Relaxed structures from a DFT study of gaseous SiF2(NH3); name: amminedifluorosilicon

They can include metastable forms and fragments. An ion may have rearranged or come apart. Learned potentials proposed many of the starting structures.

The neutral form of SiF2(NH3) (2 F, 3 H, 1 N and 1 Si atoms, singlet), relaxed in ωB97X-D3(BJ):
7
pbc="F F F"
Si -1.343 0.232 -0.351
F -1.497 -0.98 0.752
F -1.056 1.483 0.679
N 0.718 -0.138 -0.297
H 0.975 -0.131 0.687
H 0.951 -1.045 -0.69
H 1.251 0.578 -0.781

The cation of SiF2(NH3) (2 F, 3 H, 1 N and 1 Si atoms, charge +1, doublet), relaxed in ωB97X-D3(BJ):
7
pbc="F F F"
Si -1.155 0.206 -0.188
F -1.625 -1.003 0.691
F -1.151 1.568 0.587
N 0.706 -0.141 -0.27
H 1.095 -0.18 0.679
H 0.915 -1.037 -0.72
H 1.216 0.588 -0.778

The anion of SiF2(NH3) (2 F, 3 H, 1 N and 1 Si atoms, charge -1, doublet), relaxed in ωB97X-D3(BJ):
7
pbc="F F F"
Si -1.464 1.663 -0.246
F -0.16 1.711 0.831
F -1.902 0.058 0.061
N 1.051 -1.1 -0.048
H 1.138 -0.23 0.471
H 1.292 -0.855 -1.004
H 0.045 -1.248 -0.066
